Relaxed point defects in Cu2CdSiTeS3 (Cm)

Each is one defect in a periodic cell, named by the atoms that it adds and removes. Nearby atoms may have rearranged, and its site needn't be the most stable one. Unless it was free, the lattice is the bulk crystal's, which may come from another functional.

Cd in place of one Te atom (Cd7Cu12S18Si6Te5, charge -3, atomic moments summing to 0.6 μB), loosely relaxed in r2SCAN:
48
Lattice="3.8296 7.9383 -5.3157 -3.8296 7.9383 5.3157 8.1659 -3.9692 5.3187" pbc="T T T"
Cd 5.853 7.857 -2.305
S 4.117 4.16 -0.978
Cd 3.548 7.912 -1
Cu 3.853 2.086 -0.065
Cu 8.004 6.107 -0.115
Cu 0.035 14.255 0.022
Cu 4.081 10.173 0.344
Cu 4.01 5.814 0.558
S 9.894 2.41 0.999
S 5.943 1.65 1.076
S 9.952 5.745 1.067
S 1.894 10.343 1.08
S 1.933 1.967 1.228
S 1.793 5.431 1.215
S 1.987 13.886 1.169
S 6.117 6.273 1.272
S 6.104 9.686 1.252
Cd 2.64 7.94 1.773
Cd -1.332 12.007 2.128
Cd 6.043 3.882 2.338
Si 1.4 12.098 2.342
Si 6.046 -0.035 2.408
Si 1.816 3.718 2.46
Si 9.943 4.013 2.463
Si 6.013 7.976 2.569
Te 8.176 -0.045 3.73
S 8.135 3.928 3.739
Te 0.145 7.938 3.716
Te 3.686 11.962 3.819
S 4.487 0.02 3.868
S 0.222 3.79 3.944
S 4.295 7.95 3.856
Te 3.813 3.931 3.971
Te 7.933 7.991 4.114
Cu 8.136 2.099 5.153
Cu 8.202 5.636 5.226
Cu 0.075 5.804 5.191
Cu 4.1 9.847 5.205
Cu 8.174 -2.132 5.257
Cu 4.245 1.789 5.312
Cu 4.171 6.149 5.288
S 6.202 2.151 6.45
S 6.144 5.581 6.36
S 2.135 6.194 6.407
Si 6.19 3.93 7.698
Cd 6.305 -0.075 7.755
Cd 2.276 4.043 7.872
S 4.53 3.991 9.08

Cd in place of one Cu atom (Cd7Cu11S18Si6Te6, charge +1), loosely relaxed in r2SCAN:
48
Lattice="3.8296 7.9383 -5.3157 -3.8296 7.9383 5.3157 8.1659 -3.9692 5.3187" pbc="T T T"
S 4.124 3.981 -1.471
Te 3.709 7.955 -1.324
Cu 4.059 2.205 -0.045
Cu 4.002 5.763 -0.007
Cu 7.94 6.161 -0.009
Cu 0.035 9.7 0.023
Cu 4.024 10.138 0.002
Cu 0.015 14.05 0.033
Cu 0.058 6.205 0.059
S 5.993 1.725 1.115
S 9.978 2.293 1.116
S 5.948 6.195 1.147
S 5.997 9.602 1.097
S 1.998 10.184 1.137
S 1.998 13.612 1.13
S 1.999 5.675 1.16
S 2.143 2.23 1.26
S 9.826 5.741 1.257
Si 5.905 0.003 2.407
Cd 6.161 3.96 2.435
Cd 2.157 7.943 2.436
Si 5.91 7.919 2.446
Si 1.935 11.896 2.446
Cd 2.198 -0.101 2.51
Si 1.968 3.998 2.508
Si 9.897 3.955 2.486
S 4.274 7.951 3.844
S 4.326 -0.006 3.869
Te 7.942 0.154 3.87
S 0.309 3.974 3.873
S 8.269 3.961 3.877
Te 3.915 3.992 4.043
Te -0.133 7.944 3.99
Te 7.843 7.909 4.029
Te 3.894 11.919 3.981
Cd 8.171 -2.184 5.272
Cu 4.206 1.779 5.31
Cu 0.198 5.764 5.316
Cu 4.205 6.193 5.306
Cu 4.19 9.73 5.302
S 6.183 2.216 6.427
S 6.158 5.663 6.447
S 2.172 6.231 6.429
Cd 2.247 3.933 7.621
Cd 6.437 7.938 7.64
Si 6.118 3.932 7.717
Cd 6.321 0.084 7.862
S 4.403 3.781 9.023

Cd in place of one Si atom (Cd7Cu12S18Si5Te6, charge -2), loosely relaxed in r2SCAN:
48
Lattice="3.8296 7.9383 -5.3157 -3.8296 7.9383 5.3157 8.1659 -3.9692 5.3187" pbc="T T T"
S 4.134 4.051 -1.538
Te 3.702 7.922 -1.314
Cu 4.011 2.297 -0.083
Cu 3.997 5.753 0.017
Cu 0.055 6.17 0.044
Cu 0.019 9.747 0.002
Cu 3.974 10.12 -0.013
Cu 0.03 14.103 -0.011
Cu 0.067 1.762 0.064
Cu 7.944 6.094 0.14
S 6.019 1.941 0.889
S 9.997 2.221 1.132
S 9.969 5.601 1.135
S 2.005 13.658 1.11
S 2.058 2.184 1.175
S 2.022 5.694 1.219
S 5.911 6.185 1.23
S 5.886 9.666 1.213
S 1.976 10.194 1.159
Cd 5.856 -0.016 2.427
Cd 6.22 3.876 2.373
Si 1.969 11.95 2.427
Si 1.971 3.917 2.45
Si 9.915 3.918 2.467
Si 5.911 7.931 2.465
Cd 2.203 7.951 2.507
Cd 2.244 -0.028 2.571
S 0.256 3.886 3.754
S 8.289 3.969 3.882
S 4.324 7.944 3.903
Te 7.935 7.951 3.946
Te 3.962 11.988 3.91
Te 3.943 3.904 3.954
Te -0.105 7.964 4.008
S 4.095 -0.002 4.181
Te 8.007 -0.008 4.157
Cu 0.15 5.669 5.189
Cu 4.238 6.103 5.245
Cu 4.241 9.801 5.229
Cu 4.11 1.848 5.457
S 2.158 5.982 6.179
S 6.151 2.303 6.458
S 6.165 5.706 6.463
Cd 6.343 -0.023 7.592
Cd 2.413 4.039 7.66
Si 6.111 3.995 7.783
Cd 6.286 7.937 7.806
S 4.47 3.983 9.178

Cd in place of one Si atom (Cd7Cu12S18Si5Te6, charge -1, atomic moments summing to 0.8 μB), loosely relaxed in r2SCAN:
48
Lattice="3.8296 7.9383 -5.3157 -3.8296 7.9383 5.3157 8.1659 -3.9692 5.3187" pbc="T T T"
S 4.123 4.051 -1.538
Te 3.694 7.92 -1.313
Cu 4.022 2.298 -0.095
Cu 4.001 5.751 0.012
Cu 0.016 9.742 0.002
Cu 3.978 10.116 -0.017
Cu 0.033 14.108 -0.007
Cu 0.09 1.762 0.065
Cu 7.94 6.101 0.136
Cu 0.067 6.174 0.051
S 6.022 1.955 0.886
S 9.997 2.222 1.133
S 9.981 5.605 1.13
S 2.015 13.657 1.111
S 2.077 2.189 1.181
S 2.033 5.696 1.223
S 5.911 6.191 1.229
S 5.896 9.662 1.206
S 1.982 10.193 1.156
Cd 5.88 -0.012 2.424
Cd 6.216 3.893 2.387
Si 1.95 11.945 2.419
Si 1.957 3.922 2.454
Si 9.909 3.921 2.47
Si 5.927 7.935 2.472
Cd 2.185 7.956 2.494
Cd 2.206 -0.032 2.551
S 0.249 3.889 3.762
S 8.283 3.964 3.886
S 4.318 7.947 3.889
Te 3.96 11.995 3.922
Te 3.949 3.894 3.972
Te -0.11 7.966 4.015
Te 7.933 7.952 3.963
S 4.082 -0.016 4.157
Te 8.001 -0.007 4.162
Cu 0.163 5.674 5.183
Cu 4.225 6.11 5.235
Cu 4.234 9.798 5.229
Cu 4.116 1.82 5.437
S 2.164 5.97 6.184
S 6.156 2.299 6.456
S 6.161 5.707 6.461
Cd 6.34 -0.025 7.603
Cd 2.418 4.022 7.672
Si 6.107 3.996 7.783
Cd 6.277 7.936 7.807
S 4.47 3.987 9.186

Si in place of one S atom (Cd6Cu12S17Si7Te6, charge -2), loosely relaxed in r2SCAN:
48
Lattice="3.8296 7.9383 -5.3157 -3.8296 7.9383 5.3157 8.1659 -3.9692 5.3187" pbc="T T T"
S 4.178 3.998 -1.493
Te 3.717 7.901 -1.283
Cu 4.069 2.308 0.038
Cu 0.055 6.053 -0.001
Cu 7.978 6.136 -0.013
Cu 4.01 10.142 -0.043
Cu 0.019 14.08 -0.002
Cu 3.988 5.712 0.054
Si 1.973 2.244 0.897
S 6.017 1.769 1.123
S 5.981 9.614 1.113
S 1.983 10.207 1.118
S 1.997 13.677 1.137
S 10.005 2.194 1.189
S 9.916 5.611 1.164
S 1.991 5.739 1.218
S 5.975 6.186 1.16
Cd 2.155 0.229 2.321
Cd -1.72 3.895 2.435
Si 1.892 3.887 2.428
Si 5.943 7.923 2.443
Cd 2.188 7.957 2.403
Si 1.943 11.959 2.389
Si 5.928 0.073 2.482
Cd 6.095 3.947 2.492
Si 9.926 3.921 2.501
S 4.313 7.982 3.85
S 4.29 -0.001 3.883
S 8.258 3.892 3.872
S 0.292 4.055 3.948
Te 3.924 11.91 3.936
Te 7.864 -0.132 4.047
Te 7.927 7.913 3.966
Te -0.077 8.02 3.951
Te 3.858 4.034 4.065
Cu 4.211 1.804 5.299
Cu 8.179 5.716 5.295
Cu 0.188 5.873 5.319
Cu 4.194 6.227 5.333
Cu 4.224 9.753 5.336
Cu 8.131 -2.364 5.365
S 6.178 2.207 6.462
S 6.164 5.674 6.467
S 2.156 6.307 6.455
Cd 2.334 3.996 7.623
Si 6.116 3.933 7.759
Cd 6.333 7.89 7.86
S 4.414 3.888 9.08

Si in place of one S atom (Cd6Cu12S17Si7Te6, charge -1, atomic moments summing to 0.6 μB), relaxed in r2SCAN:
48
Lattice="3.8296 7.9383 -5.3157 -3.8296 7.9383 5.3157 8.1659 -3.9692 5.3187" pbc="T T T"
S 4.174 3.978 -1.452
Te 3.729 7.951 -1.31
Cu 4.011 5.767 0.01
Cu 0.043 6.094 0.007
Cu 7.993 6.175 -0.037
Cu 0.016 9.689 -0.018
Cu 4.007 10.173 -0.036
Cu 0.013 1.613 0.08
Cu 4.08 2.268 0.102
Si 2.007 2.27 0.965
S 5.987 6.192 1.146
S 5.977 9.617 1.107
S 1.984 10.202 1.123
S 1.983 13.623 1.114
S 6.059 1.724 1.17
S 10.005 2.199 1.181
S 9.926 5.631 1.158
S 2.003 5.776 1.168
Cd 2.088 0.086 2.243
Cd -1.761 3.921 2.444
Si 1.873 3.997 2.437
Si 5.935 7.921 2.437
Cd 2.191 7.975 2.421
Si 1.94 11.93 2.421
Si 5.926 0.01 2.493
Si 9.921 3.928 2.486
Cd 6.109 3.961 2.484
S 4.241 0.012 3.826
S 8.267 3.907 3.867
S 0.276 4.082 3.935
S 4.31 7.962 3.85
Te 3.847 4.004 4.034
Te 7.908 7.908 3.967
Te -0.084 8.012 3.96
Te 3.918 11.913 3.961
Te 7.886 -0.113 4.079
Cu 4.205 1.782 5.299
Cu 0.194 5.88 5.337
Cu 4.204 6.189 5.314
Cu 4.227 9.738 5.324
Cu 8.172 10.101 5.299
S 6.165 2.219 6.452
S 6.164 5.679 6.466
S 2.177 6.265 6.461
Cd 2.328 3.961 7.654
Si 6.112 3.94 7.757
Cd 6.349 7.897 7.837
S 4.425 3.899 9.098

Si in place of one Te atom (Cd6Cu12S18Si7Te5, charge -2), relaxed in r2SCAN:
48
Lattice="3.8296 7.9383 -5.3157 -3.8296 7.9383 5.3157 8.1659 -3.9692 5.3187" pbc="T T T"
Cd 5.68 7.913 -2.368
S 4.149 4.001 -1.423
Si 3.545 7.958 -1.078
Cu 4.002 9.989 -0.172
Cu 3.985 2.061 -0.092
Cu 4.047 5.945 -0.144
Cu 8.078 6.126 0.045
Cu 0.044 1.746 0.091
Cu 0.008 14.147 0.092
S 1.92 5.404 1.026
S 5.977 1.68 1.149
S 5.975 9.675 1.144
S 1.92 10.437 1.053
S 2.034 2.014 1.22
S 9.954 2.272 1.212
S 10.005 5.632 1.239
S 6.023 6.219 1.161
S 2.01 13.832 1.216
Cd 2.616 7.919 1.534
Si 1.894 3.815 2.412
Cd 6.175 3.943 2.437
Si 1.908 12.04 2.425
Si 5.898 -0.035 2.464
Si 5.939 7.952 2.452
Si 10.043 3.951 2.689
Te 0.187 7.957 3.649
S 4.204 7.945 3.72
S 4.293 -0.016 3.898
S 0.306 3.969 3.875
S 8.224 3.977 3.912
Te 7.871 -0.051 4.006
Te 3.875 3.967 3.968
Te 7.865 7.995 4.029
Te 3.896 11.911 3.984
Cu 0.126 5.909 5.22
Cu 4.12 6.205 5.247
Cu 4.181 1.802 5.324
Cu 8.116 2.171 5.316
Cu 8.095 5.782 5.346
Cu 4.177 9.691 5.297
S 2.112 6.203 6.446
S 6.123 2.226 6.496
S 6.071 5.711 6.473
Cd 6.351 -0.064 7.792
Cd 2.385 3.968 7.776
Si 6.162 3.974 7.773
Cd 6.364 7.982 7.792
S 4.526 3.973 9.189

Si in place of one Te atom (Cd6Cu12S18Si7Te5, charge -1, atomic moments summing to 0.6 μB), relaxed in r2SCAN:
48
Lattice="3.8296 7.9383 -5.3157 -3.8296 7.9383 5.3157 8.1659 -3.9692 5.3187" pbc="T T T"
Cd 5.7 7.934 -2.456
S 4.129 4.062 -1.445
Si 3.578 7.938 -1.089
Cu 3.98 2.111 -0.143
Cu 4.055 5.913 -0.018
Cu 8.084 6.138 0.041
Cu 4.022 9.982 -0.033
Cu 0.041 1.754 0.066
Cu 0.027 14.153 0.082
S 1.914 5.441 1.043
S 5.964 1.684 1.129
S 1.915 10.415 1.065
S 2.036 2.045 1.182
S 9.979 2.276 1.217
S 10.018 5.643 1.241
S 6.032 6.231 1.171
S 5.999 9.664 1.16
S 2.031 13.816 1.192
Cd 2.55 7.925 1.658
Si 5.883 -0.032 2.447
Si 1.915 3.814 2.413
Cd 6.167 3.921 2.432
Si 1.931 12.049 2.426
Si 5.939 7.953 2.483
Si 10.021 3.954 2.659
Te 0.174 7.946 3.678
S 4.205 7.953 3.745
S 4.277 -0.019 3.88
S 0.284 3.879 3.855
S 8.227 3.97 3.903
Te 7.851 -0.046 3.998
Te 3.876 3.972 3.971
Te 7.879 7.995 4.035
Te 3.898 11.91 3.998
Cu 0.137 5.834 5.171
Cu 4.188 1.791 5.307
Cu 8.114 2.17 5.307
Cu 8.104 5.769 5.325
Cu 4.124 6.207 5.258
Cu 4.183 9.698 5.317
S 2.109 6.202 6.432
S 6.123 2.237 6.483
S 6.084 5.702 6.459
Cd 6.317 -0.029 7.76
Cd 2.384 3.995 7.782
Si 6.161 3.976 7.77
Cd 6.327 7.957 7.769
S 4.527 3.973 9.184

Si in place of one Cu atom (Cd6Cu11S18Si7Te6, charge +3), loosely relaxed in r2SCAN:
48
Lattice="3.8296 7.9383 -5.3157 -3.8296 7.9383 5.3157 8.1659 -3.9692 5.3187" pbc="T T T"
Cd 6.004 7.727 -2.791
S 4.133 3.958 -1.405
Te 3.744 7.958 -1.265
Cu 3.98 2.115 -0.047
Cu 4.067 5.753 0.022
Cu 8.083 6.163 -0.028
Cu 0.026 9.74 0.006
Cu 4.027 10.162 0.047
Cu -0.02 14.096 0.031
Cu 0.024 6.297 0.067
S 1.855 2.167 1.084
S 9.949 2.214 1.134
S 1.982 5.684 1.099
S 10.107 5.713 1.103
S 6.051 6.242 1.121
S 6.004 9.667 1.132
S 1.971 13.559 1.144
S 5.964 1.656 1.154
S 1.992 10.172 1.153
Si 5.847 -0.075 2.401
Cd 6.167 3.983 2.36
Cd 2.209 7.947 2.421
Si 5.947 7.944 2.442
Cd -1.689 11.894 2.394
Si 10 3.861 2.496
Si 1.859 4.037 2.451
Si 1.935 11.86 2.489
S 8.296 4.01 3.796
S 4.308 7.917 3.833
S 4.299 -0.003 3.872
Te 3.869 3.931 3.897
S 0.259 3.955 3.852
Te 7.916 0.065 3.98
Te -0.077 7.873 3.996
Te 7.904 7.964 3.991
Te 3.878 11.882 4.063
Si 8.149 -2.089 5.246
Cu 4.183 6.126 5.238
Cu 4.158 1.812 5.29
Cu 4.142 9.66 5.305
Cu 0.184 5.689 5.368
S 6.105 2.346 6.429
S 6.131 5.739 6.425
S 2.182 6.155 6.435
Cd 2.214 3.93 7.719
Si 6.193 4.056 7.737
Cd 6.327 0.185 7.795
S 4.451 4.057 9.289

Si in place of one Cd atom (Cd5Cu12S18Si7Te6, charge +2), loosely relaxed in r2SCAN:
48
Lattice="3.8296 7.9383 -5.3157 -3.8296 7.9383 5.3157 8.1659 -3.9692 5.3187" pbc="T T T"
S 4.077 3.986 -1.425
Te 3.9 7.951 -1.362
Cu 0.061 1.724 0.025
Cu 3.979 2.106 -0.048
Cu 4.047 5.778 0.048
Cu 0.019 6.131 -0.01
Cu 7.953 6.221 -0.033
Cu 0.036 9.75 0.015
Cu 4.029 10.136 0.028
Cu 0.062 14.146 0.025
S 5.971 1.727 1.124
S 1.973 5.499 1.089
S 9.989 5.696 1.127
S 1.994 10.355 1.128
S 10.013 2.224 1.16
S 6.009 6.222 1.21
S 5.977 9.656 1.178
S 2.014 1.906 1.255
S 2.001 13.945 1.282
Si 5.872 -0.027 2.346
Cd 2.235 7.918 2.31
Si 9.967 3.968 2.405
Si 2.159 -0.004 2.475
Si 1.959 3.902 2.529
Cd 6.278 3.953 2.486
Si 5.95 7.957 2.504
Si 1.931 11.959 2.555
S 4.04 0.003 3.701
Te -0.056 7.924 3.85
S 0.289 3.961 3.874
S 8.434 3.971 3.917
S 4.271 7.956 3.851
Te 7.748 -0.038 4.027
Te 3.943 3.947 4.008
Te 7.925 7.976 4.039
Te 3.914 11.938 4.037
Cu 4.109 1.731 5.288
Cu 0.122 5.826 5.287
Cu 4.181 6.169 5.292
Cu 4.202 9.724 5.325
S 6.121 2.227 6.4
S 6.146 5.694 6.425
S 2.123 6.193 6.396
Cd 6.334 0.02 7.743
Cd 2.342 3.974 7.745
Si 6.082 3.956 7.706
Cd 6.251 7.897 7.792
S 4.469 3.965 9.127

Si in place of one Cd atom (Cd5Cu12S18Si7Te6, charge +1, atomic moments summing to 0.6 μB), loosely relaxed in r2SCAN:
48
Lattice="3.8296 7.9383 -5.3157 -3.8296 7.9383 5.3157 8.1659 -3.9692 5.3187" pbc="T T T"
Te 3.964 7.96 -1.469
S 4.089 3.941 -1.435
Cu 7.943 6.22 -0.056
Cu 0.06 1.783 0.034
Cu 3.979 2.154 0.02
Cu 4.061 5.803 -0.034
Cu 0.019 6.166 -0.004
Cu 0.026 9.73 0.012
Cu 4.041 10.118 -0.038
Cu 0.074 14.104 0.034
S 5.975 1.719 1.144
S 2.006 5.67 1.097
S 9.973 5.686 1.111
S 2.015 10.185 1.129
S 1.992 2.185 1.242
S 10.019 2.213 1.161
S 5.995 6.22 1.186
S 5.971 9.657 1.178
S 1.992 13.671 1.271
Si 2.198 -0.013 2.241
Si 5.848 -0.022 2.392
Si 9.988 3.963 2.402
Cd 2.184 7.919 2.427
Si 1.954 4.007 2.485
Cd 6.253 3.961 2.48
Si 5.938 7.944 2.494
Si 1.925 11.848 2.51
S 4.037 0.005 3.696
S 0.286 3.997 3.85
S 8.422 3.976 3.881
S 4.289 7.947 3.879
Te 7.755 0.001 4.031
Te 3.931 3.978 4.005
Te -0.106 7.922 3.976
Te 7.923 7.949 4.018
Te 3.895 11.908 4.032
Cu 4.104 1.738 5.274
Cu 0.129 5.763 5.339
Cu 4.191 6.165 5.327
Cu 4.203 9.724 5.341
S 6.12 2.248 6.416
S 2.132 6.193 6.436
S 6.161 5.686 6.471
Cd 6.336 0.011 7.727
Cd 2.342 3.965 7.782
Si 6.086 3.953 7.761
Cd 6.262 7.903 7.812
S 4.465 3.972 9.186

Cu in place of one Cd atom (Cd11Cu25S36Si12Te12, charge -1), relaxed in r2SCAN:
96
Lattice="-0.3378 7.9383 -10.6334 -0.3378 -7.9383 -10.6334 -12.1644 0 -5.3197" pbc="T T T"
Cu -10.651 -0.015 -24.153
S -8.727 0 -22.859
Te -5.025 -0.001 -22.604
Cu -12.643 -2.13 -21.316
Cu -8.648 -1.708 -21.321
Cu -8.65 1.712 -21.323
Cu -12.647 2.138 -21.321
S -6.698 -2.24 -20.133
S -10.672 -1.708 -20.129
S -10.677 1.706 -20.133
S -6.699 2.238 -20.131
Cd -10.511 3.959 -18.85
Cd -10.511 -3.964 -18.848
Si -10.731 0 -18.809
Cd -6.471 -0.003 -18.815
Si -2.688 0.002 -18.789
S -8.392 -3.973 -17.416
S -12.375 0.001 -17.409
S -4.344 0 -17.397
Te -0.627 0.002 -17.396
S -8.392 3.983 -17.418
Te -4.787 -3.97 -17.278
Te -8.771 0.004 -17.251
Te -4.787 3.974 -17.284
Cu -12.473 -1.8 -15.966
Cu -4.469 -1.787 -15.951
Cu -12.471 1.803 -15.964
Cu -4.468 1.792 -15.954
Cu -12.453 -6.187 -15.908
Cu -8.551 -5.749 -15.941
Cu -8.476 -2.194 -15.943
Cu -8.48 2.21 -15.946
Cu -8.549 5.761 -15.938
Cu -12.457 6.188 -15.912
S -6.54 -6.234 -14.836
S -10.513 -2.309 -14.815
S -2.496 -2.258 -14.821
S -6.502 -1.723 -14.806
S -6.505 1.721 -14.812
S -10.511 2.313 -14.813
S -2.495 2.257 -14.82
S -6.54 6.228 -14.833
S -10.508 -5.844 -14.71
S -10.512 5.843 -14.714
Cd -10.334 -0.001 -13.592
Si -10.57 -4.059 -13.52
Cd -6.346 -4.003 -13.531
Si -2.57 -3.972 -13.498
Si -6.571 0 -13.503
Cd -2.318 -0.002 -13.546
Cd -6.347 3.992 -13.529
Si -2.57 3.973 -13.5
Si -10.57 4.06 -13.517
S -12.205 -3.978 -12.105
S -4.219 -3.977 -12.105
S -8.224 0.004 -12.122
S -12.207 3.986 -12.104
S -4.218 3.979 -12.107
Te -4.604 0.002 -11.959
Te -8.619 -4 -11.95
Te -0.61 -4.003 -11.943
Te -8.619 4.003 -11.946
Te -0.609 4.003 -11.944
Cu -12.31 -2.18 -10.664
Cu -8.323 -1.793 -10.677
Cu -8.313 1.8 -10.668
Cu -12.313 2.196 -10.66
Cu -4.326 -5.769 -10.644
Cu -4.304 -2.188 -10.643
Cu -4.306 2.195 -10.644
Cu -4.317 5.769 -10.639
S -2.357 -6.232 -9.5
S -6.349 -2.262 -9.515
S -10.345 -1.719 -9.514
S -2.341 -1.721 -9.493
S -10.345 1.719 -9.515
S -2.343 1.72 -9.496
S -6.343 2.261 -9.508
S -2.352 6.231 -9.493
Si -6.42 -3.976 -8.191
Cd -2.155 -3.997 -8.21
Si -10.418 0 -8.199
Cd -6.18 -0.005 -8.221
Si -2.409 0 -8.186
Si -6.418 3.976 -8.187
Cd -2.157 3.99 -8.208
S -12.054 -0.001 -6.799
S -4.053 0.002 -6.792
Te -8.457 0.004 -6.655
Te -0.429 0.007 -6.66
Cu -4.162 -1.779 -5.322
Cu -4.152 1.783 -5.315
S -2.181 -2.25 -4.188
S -2.174 2.249 -4.18
Si -6.338 -0.003 -2.868
Cd -2.043 -0.005 -2.863
